Relaxed structures: Pm-3m KMgF3(100) on Pm-3m BaSnO3(100)

5 cells of KMgF3(100) on 5 of BaSnO3(100), with [01-2] along [012]; the film is strained by +4.4% and +4.4% in the plane and −2.1% along its normal. The learned potential PET-MAD placed the film on the substrate, for up to three pairs of terminations. DFT then relaxed up to 6 Å on each side of the interface, with the rest of the substrate held and the rest of the film rigid, and the same atoms of each slab alone.

The strained slab of Pm-3m KMgF3(100) alone (75 F, 25 K and 25 Mg atoms), relaxed in r2SCAN+rVV10:
125
Lattice="4.1233 8.2465 0 -8.2465 4.1233 0 0 0 30.72" pbc="T T F"
F -1.165 1.771 6.602
F -3.639 5.069 6.602
F -0.34 7.543 6.602
F -6.113 8.368 6.602
F -2.814 10.842 6.602
K -4.049 2.183 6.73
K -0.75 4.657 6.73
K -6.523 5.481 6.73
K 2.549 7.131 6.73
K -3.224 7.955 6.73
Mg -1.164 1.77 8.53
Mg -3.638 5.069 8.53
Mg -0.339 7.543 8.53
Mg -6.112 8.367 8.53
Mg -2.813 10.841 8.53
F 0.486 3.007 8.563
F -2.401 3.419 8.563
F -5.287 3.831 8.563
F -8.174 4.244 8.563
F 0.898 5.893 8.563
F -1.988 6.305 8.563
F -4.875 6.718 8.563
F 1.31 8.779 8.563
F -1.576 9.192 8.563
F -4.462 9.604 8.563
F -1.164 1.77 10.488
K -4.049 2.183 10.51
K -0.75 4.657 10.51
F -3.638 5.069 10.488
K -6.523 5.482 10.51
K 2.548 7.131 10.51
F -0.339 7.543 10.488
K -3.224 7.955 10.51
F -6.112 8.367 10.488
F -2.813 10.841 10.488
Mg -1.163 1.77 12.432
F 0.486 3.007 12.432
F -2.4 3.419 12.432
F -5.287 3.832 12.432
F -8.173 4.244 12.432
Mg -3.637 5.069 12.432
F 0.898 5.893 12.432
F -1.988 6.306 12.432
F -4.874 6.718 12.432
Mg -0.339 7.543 12.432
Mg -6.111 8.367 12.432
F 1.311 8.78 12.432
F -1.576 9.192 12.432
F -4.462 9.604 12.432
Mg -2.813 10.841 12.432
F -1.163 1.77 14.366
K -4.05 2.182 14.366
K -0.751 4.656 14.366
F -3.637 5.069 14.366
K -6.524 5.481 14.366
K 2.548 7.13 14.366
F -0.339 7.543 14.366
K -3.225 7.955 14.366
F -6.111 8.367 14.366
F -2.813 10.841 14.366
Mg -1.163 1.77 16.301
F 0.486 3.007 16.301
F -2.4 3.419 16.301
F -5.287 3.832 16.301
F -8.173 4.244 16.301
Mg -3.637 5.069 16.301
F 0.898 5.893 16.301
F -1.988 6.306 16.301
F -4.874 6.718 16.301
Mg -0.339 7.543 16.301
Mg -6.111 8.367 16.301
F 1.311 8.78 16.301
F -1.576 9.192 16.301
F -4.462 9.604 16.301
Mg -2.813 10.841 16.301
F -1.163 1.77 18.235
K -4.05 2.182 18.235
K -0.751 4.656 18.235
F -3.637 5.069 18.235
K -6.524 5.481 18.235
K 2.548 7.13 18.235
F -0.339 7.543 18.235
K -3.225 7.955 18.235
F -6.111 8.367 18.235
F -2.813 10.841 18.235
Mg -1.163 1.77 20.172
F 0.483 3.006 20.182
F -2.402 3.417 20.183
F -5.289 3.831 20.182
F -8.175 4.242 20.183
Mg -3.637 5.068 20.172
F 0.896 5.891 20.183
F -1.99 6.305 20.182
F -4.876 6.715 20.183
Mg -0.339 7.542 20.172
Mg -6.111 8.367 20.172
F 1.308 8.779 20.182
F -1.577 9.189 20.183
F -4.464 9.604 20.182
Mg -2.813 10.841 20.172
F -1.165 1.77 22.116
F -3.639 5.069 22.116
F -0.34 7.543 22.116
F -6.113 8.367 22.116
F -2.814 10.841 22.116
K -4.052 2.183 22.187
K -0.753 4.657 22.187
K -6.526 5.482 22.187
K 2.545 7.131 22.187
K -3.227 7.956 22.187
Mg -1.164 1.77 24.022
Mg -3.638 5.069 24.022
Mg -0.339 7.543 24.022
Mg -6.111 8.368 24.022
Mg -2.813 10.842 24.022
F 0.484 3.008 24.12
F -2.404 3.417 24.123
F -5.288 3.833 24.12
F -8.177 4.242 24.123
F 0.894 5.891 24.123
F -1.99 6.307 24.12
F -4.878 6.716 24.123
F 1.309 8.781 24.12
F -1.58 9.19 24.123
F -4.464 9.606 24.12
